Relaxed structures: Sc3Te4

In Sc3Te4, one Te atom in 16 (4-fold site) was replaced by S, Br or I. All runs used one cell of 28 atoms, in which the atoms and the lattice relaxed.

Sc3Te4 (Pbam), relaxed in HSE06:
{"group": "Pbam", "cell": {"a": 6.782, "b": 14.317, "c": 4.143}, "sites": [["Sc", "2a", 0, 0, 0], ["Sc", "4h", 0.0141, 0.2482, 0.5], ["Te", "4g", 0.2349, 0.6632, 0], ["Te", "4h", 0.24, 0.9155, 0.5]]}

Sc3Te4 (Pbam), relaxed in HSE12:
{"group": "Pbam", "cell": {"a": 6.772, "b": 14.317, "c": 4.146}, "sites": [["Sc", "2a", 0, 0, 0], ["Sc", "4h", 0.0138, 0.2486, 0.5], ["Te", "4g", 0.2356, 0.6635, 0], ["Te", "4h", 0.2395, 0.9155, 0.5]]}

S substituting for Te (4-fold site) in Sc3Te4 (Pbam), 1 in 16, relaxed in r2SCAN:
28
Lattice="-6.8018 -0.0556 -4.136 6.8018 0.0556 -4.136 -0.118 -14.2319 0" pbc="T T T"
Sc 0.109 -0.089 -8.141
Te -1.704 -13.046 -6.204
Sc -3.355 -10.679 -6.204
Sc 0.059 -10.723 -6.204
Te 1.724 -8.32 -6.204
Te -1.797 -5.93 -6.204
Sc -0.172 -3.46 -6.204
Sc 3.13 -3.349 -6.204
S 1.325 -1.368 -6.204
Sc 0.109 -0.089 -4.266
Te 1.775 -11.954 -4.15
Te -5.027 -12.01 -4.122
Te -1.646 -9.459 -4.133
Te 5.156 -9.404 -4.138
Sc -3.461 -7.131 -4.139
Sc 3.341 -7.075 -4.133
Te -5.276 -4.795 -4.13
Te 1.526 -4.739 -4.141
Te -1.889 -2.267 -4.131
Te 4.912 -2.211 -4.141
Te -1.594 -13.082 -2.068
Sc -3.332 -10.726 -2.068
Sc 0.062 -10.725 -2.068
Te 1.697 -8.299 -2.068
Te -1.913 -5.822 -2.068
Sc 3.262 -3.571 -2.068
Sc -0.18 -3.493 -2.068
Te 1.628 -1.201 -2.068

S substituting for Te (4-fold site) in Sc3Te4 (Pbam), 1 in 16, relaxed in PBEsol:
28
Lattice="-6.6922 -0.0554 -4.0526 6.6922 0.0554 -4.0526 -0.1178 -13.9696 0" pbc="T T T"
Sc 0.108 -0.085 -7.974
Te -1.743 -12.825 -6.079
Sc 0.06 -10.582 -6.079
Sc -3.302 -10.43 -6.079
Te 1.635 -8.146 -6.079
Te -1.71 -5.846 -6.079
Sc -0.179 -3.357 -6.079
Sc 3.083 -3.334 -6.079
S 1.35 -1.331 -6.079
Sc 0.108 -0.085 -4.184
Te 1.79 -11.762 -4.064
Te -1.575 -9.254 -4.052
Te 5.117 -9.199 -4.053
Sc -3.407 -7.001 -4.054
Sc 3.286 -6.946 -4.051
Te 1.456 -4.686 -4.059
Te -1.902 -2.195 -4.054
Te 4.79 -2.139 -4.051
Te -4.902 -11.817 -4.041
Te -5.236 -4.741 -4.046
Te -1.619 -12.862 -2.026
Sc 0.065 -10.571 -2.026
Sc -3.276 -10.475 -2.026
Te 1.609 -8.121 -2.026
Te -1.825 -5.732 -2.026
Sc 3.201 -3.558 -2.026
Sc -0.176 -3.372 -2.026
Te 1.663 -1.151 -2.026

S substituting for Te (4-fold site) in Sc3Te4 (Pbam), 1 in 16, relaxed in HSE06:
28
Lattice="-6.7746 -0.0558 -4.1241 6.7746 0.0558 -4.1241 -0.1182 -14.1876 0" pbc="T T T"
Sc 0.108 -0.089 -8.115
Te -1.701 -13.008 -6.186
Sc 0.061 -10.691 -6.186
Sc -3.333 -10.643 -6.186
Te 1.72 -8.293 -6.186
Te -1.789 -5.919 -6.186
Sc -0.175 -3.454 -6.186
Sc 3.104 -3.336 -6.186
S 1.314 -1.361 -6.186
Sc 0.108 -0.089 -4.257
Te -5.001 -11.975 -4.11
Te 1.774 -11.919 -4.138
Te -1.632 -9.426 -4.12
Te 5.142 -9.37 -4.128
Sc -3.448 -7.109 -4.128
Sc 3.326 -7.053 -4.121
Te -5.261 -4.782 -4.121
Te 1.513 -4.727 -4.127
Te -1.888 -2.256 -4.12
Te 4.887 -2.2 -4.128
Te -1.58 -13.044 -2.062
Sc -3.316 -10.693 -2.062
Sc 0.07 -10.691 -2.062
Te 1.69 -8.27 -2.062
Te -1.914 -5.801 -2.062
Sc 3.251 -3.563 -2.062
Sc -0.187 -3.481 -2.062
Te 1.619 -1.198 -2.062

S substituting for Te (4-fold site) in Sc3Te4 (Pbam), 1 in 16, relaxed in HSE12:
28
Lattice="-6.7645 -0.056 -4.1269 6.7645 0.056 -4.1269 -0.1184 -14.1884 0" pbc="T T T"
Sc 0.108 -0.089 -8.12
Te -1.696 -13.01 -6.19
Sc 0.057 -10.685 -6.19
Sc -3.325 -10.65 -6.19
Te 1.719 -8.293 -6.19
Te -1.789 -5.922 -6.19
Sc -0.169 -3.461 -6.19
Sc 3.09 -3.328 -6.19
S 1.308 -1.357 -6.19
Sc 0.108 -0.089 -4.261
Te -4.998 -11.973 -4.113
Te 1.767 -11.917 -4.141
Te -1.634 -9.429 -4.121
Te 5.13 -9.373 -4.133
Sc -3.444 -7.109 -4.131
Sc 3.321 -7.053 -4.123
Te -5.249 -4.779 -4.128
Te 1.516 -4.723 -4.126
Te -1.88 -2.259 -4.121
Te 4.884 -2.203 -4.133
Te -1.574 -13.042 -2.063
Sc -3.317 -10.699 -2.063
Sc 0.071 -10.687 -2.063
Te 1.691 -8.271 -2.063
Te -1.917 -5.801 -2.063
Sc 3.258 -3.557 -2.063
Sc -0.189 -3.488 -2.063
Te 1.612 -1.201 -2.063

Br substituting for Te (4-fold site) in Sc3Te4 (Pbam), 1 in 16, relaxed in r2SCAN:
28
Lattice="-6.7858 -0.0073 -4.146 6.7858 0.0073 -4.146 -0.0156 -14.3221 0" pbc="T T T"
Te -1.633 -13.141 -6.219
Sc 0.085 -10.784 -6.219
Sc -3.305 -10.718 -6.219
Te 1.734 -8.358 -6.219
Te -1.754 -5.964 -6.219
Sc -0.125 -3.589 -6.219
Sc 3.336 -3.632 -6.219
Br 1.5 -1.279 -6.219
Te 1.8 -12.009 -4.151
Sc 3.387 -7.161 -4.151
Te 1.6 -4.791 -4.158
Sc -0.028 -14.288 -4.1
Te -4.986 -12.016 -4.141
Te -1.6 -9.505 -4.146
Te 5.185 -9.497 -4.146
Sc -3.399 -7.169 -4.141
Te -5.185 -4.798 -4.134
Te -1.797 -2.312 -4.144
Te 4.988 -2.305 -4.148
Te -1.667 -13.117 -2.073
Sc 0.089 -10.773 -2.073
Sc -3.315 -10.695 -2.073
Te 1.747 -8.365 -2.073
Te -1.742 -5.953 -2.073
Sc 3.306 -3.607 -2.073
Sc -0.084 -3.531 -2.073
Te 1.659 -1.185 -2.073
Sc -0.028 -14.288 -0.046

Br substituting for Te (4-fold site) in Sc3Te4 (Pbam), 1 in 16, relaxed in PBEsol:
28
Lattice="-6.686 -0.0106 -4.0542 6.686 0.0106 -4.0542 -0.0227 -14.0322 0" pbc="T T T"
Te -1.682 -12.897 -6.081
Sc 0.085 -10.623 -6.081
Sc -3.256 -10.448 -6.081
Te 1.645 -8.169 -6.081
Te -1.667 -5.866 -6.081
Sc 3.266 -3.599 -6.081
Sc -0.134 -3.452 -6.081
Br 1.525 -1.235 -6.081
Te -4.866 -11.806 -4.05
Te 1.82 -11.795 -4.058
Te -1.531 -9.28 -4.055
Te 5.155 -9.269 -4.053
Sc 3.334 -7.013 -4.059
Te 1.521 -4.729 -4.064
Te -1.828 -2.235 -4.051
Te 4.858 -2.224 -4.057
Sc -0.026 -14.011 -4.025
Sc -3.352 -7.023 -4.049
Te -5.165 -4.74 -4.044
Te -1.69 -12.87 -2.027
Sc 0.091 -10.605 -2.027
Sc -3.263 -10.431 -2.027
Te 1.656 -8.17 -2.027
Te -1.665 -5.848 -2.027
Sc 3.25 -3.589 -2.027
Sc -0.091 -3.404 -2.027
Te 1.695 -1.141 -2.027
Sc -0.026 -14.011 -0.029

Br substituting for Te (4-fold site) in Sc3Te4 (Pbam), 1 in 16, relaxed in HSE06:
28
Lattice="-6.7501 -0.0051 -4.1355 6.7501 0.0051 -4.1355 -0.0109 -14.2811 0" pbc="T T T"
Te -1.622 -13.107 -6.203
Sc 0.092 -10.753 -6.203
Sc -3.28 -10.685 -6.203
Te 1.726 -8.333 -6.203
Te -1.743 -5.952 -6.203
Sc -0.12 -3.579 -6.203
Sc 3.31 -3.622 -6.203
Br 1.491 -1.271 -6.203
Sc -0.025 -14.247 -4.088
Te -4.951 -11.984 -4.131
Te 1.799 -11.978 -4.14
Te -1.582 -9.472 -4.136
Te 5.169 -9.467 -4.135
Sc -3.378 -7.145 -4.129
Sc 3.372 -7.14 -4.142
Te -5.164 -4.788 -4.126
Te 1.586 -4.783 -4.145
Te -1.791 -2.302 -4.136
Te 4.959 -2.297 -4.135
Te -1.659 -13.08 -2.068
Sc -3.288 -10.661 -2.068
Sc 0.098 -10.743 -2.068
Te 1.741 -8.339 -2.068
Te -1.73 -5.939 -2.068
Sc 3.288 -3.602 -2.068
Sc -0.09 -3.52 -2.068
Te 1.652 -1.179 -2.068
Sc -0.025 -14.247 -0.047

Br substituting for Te (4-fold site) in Sc3Te4 (Pbam), 1 in 16, relaxed in HSE12:
28
Lattice="-6.735 -0.0052 -4.1403 6.735 0.0052 -4.1403 -0.0109 -14.2866 0" pbc="T T T"
Te -1.615 -13.113 -6.21
Sc 0.089 -10.75 -6.21
Sc -3.276 -10.696 -6.21
Te 1.726 -8.336 -6.21
Te -1.742 -5.956 -6.21
Sc -0.113 -3.587 -6.21
Sc 3.301 -3.615 -6.21
Br 1.486 -1.27 -6.21
Sc -0.026 -14.252 -4.092
Te -4.945 -11.987 -4.135
Te 1.79 -11.981 -4.146
Te -1.583 -9.48 -4.141
Te 5.152 -9.474 -4.14
Sc -3.37 -7.147 -4.135
Sc 3.365 -7.142 -4.146
Te -5.147 -4.786 -4.133
Te 1.588 -4.781 -4.148
Te -1.781 -2.305 -4.142
Te 4.954 -2.3 -4.139
Te -1.653 -13.086 -2.07
Sc -3.28 -10.671 -2.07
Sc 0.098 -10.742 -2.07
Te 1.74 -8.341 -2.07
Te -1.73 -5.942 -2.07
Sc 3.285 -3.598 -2.07
Sc -0.092 -3.529 -2.07
Te 1.644 -1.18 -2.07
Sc -0.026 -14.252 -0.048

I substituting for Te (4-fold site) in Sc3Te4 (Pbam), 1 in 16, relaxed in r2SCAN:
28
Lattice="-6.7928 0.0173 -4.1566 6.7928 -0.0173 -4.1566 0.0366 -14.3881 0" pbc="T T T"
Te -1.602 -13.191 -6.235
Sc -3.289 -10.753 -6.235
Sc 0.098 -10.82 -6.235
Te 1.756 -8.4 -6.235
Te -1.746 -5.986 -6.235
Sc 3.396 -3.731 -6.235
Sc -0.088 -3.64 -6.235
I 1.683 -1.19 -6.235
Te -4.986 -12.021 -4.16
Te 1.807 -12.038 -4.153
Te 5.206 -9.559 -4.156
Te -1.586 -9.542 -4.158
Sc 3.416 -7.214 -4.164
Te 1.636 -4.838 -4.164
Te -1.755 -2.352 -4.159
Te 5.038 -2.369 -4.154
Sc -0.018 -14.327 -4.07
Sc -3.377 -7.197 -4.149
Te -5.156 -4.821 -4.149
Te -1.68 -13.151 -2.078
Sc 0.1 -10.81 -2.078
Sc -3.308 -10.717 -2.078
Te 1.779 -8.415 -2.078
Te -1.692 -6.014 -2.078
Sc -0.049 -3.571 -2.078
Sc 3.333 -3.631 -2.078
Te 1.653 -1.195 -2.078
Sc -0.018 -14.327 -0.087

I substituting for Te (4-fold site) in Sc3Te4 (Pbam), 1 in 16, relaxed in PBEsol:
28
Lattice="-6.6901 0.0135 -4.0641 6.6901 -0.0135 -4.0641 0.0289 -14.0931 0" pbc="T T T"
Te -1.648 -12.944 -6.096
Sc 0.098 -10.655 -6.096
Sc -3.238 -10.479 -6.096
Te 1.665 -8.206 -6.096
Te -1.657 -5.886 -6.096
Sc 3.323 -3.696 -6.096
Sc -0.096 -3.497 -6.096
I 1.705 -1.148 -6.096
Te -4.863 -11.808 -4.067
Te 1.827 -11.822 -4.061
Te -1.515 -9.314 -4.065
Te 5.175 -9.327 -4.063
Sc 3.361 -7.062 -4.071
Sc -3.329 -7.049 -4.057
Te -5.135 -4.759 -4.059
Te 1.555 -4.773 -4.07
Te -1.787 -2.273 -4.063
Te 4.904 -2.286 -4.065
Sc -0.016 -14.044 -3.991
Te -1.708 -12.901 -2.032
Sc 0.1 -10.643 -2.032
Sc -3.255 -10.449 -2.032
Te 1.687 -8.217 -2.032
Te -1.613 -5.908 -2.032
Sc 3.275 -3.611 -2.032
Sc -0.059 -3.443 -2.032
Te 1.69 -1.152 -2.032
Sc -0.016 -14.044 -0.073

I substituting for Te (4-fold site) in Sc3Te4 (Pbam), 1 in 16, relaxed in HSE06:
28
Lattice="-6.7569 0.0184 -4.1446 6.7569 -0.0184 -4.1446 0.0389 -14.3419 0" pbc="T T T"
Te -1.591 -13.153 -6.217
Sc 0.105 -10.787 -6.217
Sc -3.266 -10.718 -6.217
Te 1.747 -8.371 -6.217
Te -1.736 -5.97 -6.217
Sc 3.368 -3.718 -6.217
Sc -0.086 -3.623 -6.217
I 1.673 -1.183 -6.217
Sc 3.4 -7.19 -4.153
Sc -0.016 -14.281 -4.057
Te -4.95 -11.988 -4.148
Te 1.807 -12.006 -4.141
Te -1.568 -9.507 -4.146
Te 5.189 -9.525 -4.143
Sc -3.357 -7.171 -4.136
Te -5.137 -4.809 -4.139
Te 1.62 -4.827 -4.15
Te 5.005 -2.357 -4.141
Te -1.752 -2.339 -4.148
Te -1.674 -13.11 -2.072
Sc 0.106 -10.779 -2.072
Sc -3.281 -10.68 -2.072
Te 1.772 -8.386 -2.072
Te -1.681 -5.998 -2.072
Sc -0.057 -3.558 -2.072
Sc 3.313 -3.624 -2.072
Te 1.645 -1.188 -2.072
Sc -0.016 -14.281 -0.088

I substituting for Te (4-fold site) in Sc3Te4 (Pbam), 1 in 16, relaxed in HSE12:
28
Lattice="-6.742 0.0187 -4.1492 6.742 -0.0187 -4.1492 0.0395 -14.3475 0" pbc="T T T"
Te -1.583 -13.159 -6.224
Sc 0.104 -10.784 -6.224
Sc -3.262 -10.728 -6.224
Te 1.747 -8.374 -6.224
Te -1.735 -5.974 -6.224
Sc 3.361 -3.713 -6.224
Sc -0.079 -3.631 -6.224
I 1.669 -1.181 -6.224
Te -4.944 -11.991 -4.152
Te -1.569 -9.514 -4.152
Sc 3.393 -7.192 -4.157
Te 1.622 -4.826 -4.153
Te -1.742 -2.342 -4.154
Sc -0.017 -14.287 -4.061
Te 1.798 -12.009 -4.146
Te 5.173 -9.532 -4.147
Sc -3.349 -7.173 -4.141
Te -5.12 -4.807 -4.145
Te 5 -2.36 -4.144
Te -1.668 -13.116 -2.075
Sc 0.105 -10.777 -2.075
Sc -3.273 -10.689 -2.075
Te 1.772 -8.389 -2.075
Te -1.68 -6.001 -2.075
Sc -0.058 -3.567 -2.075
Sc 3.309 -3.62 -2.075
Te 1.637 -1.188 -2.075
Sc -0.017 -14.287 -0.088
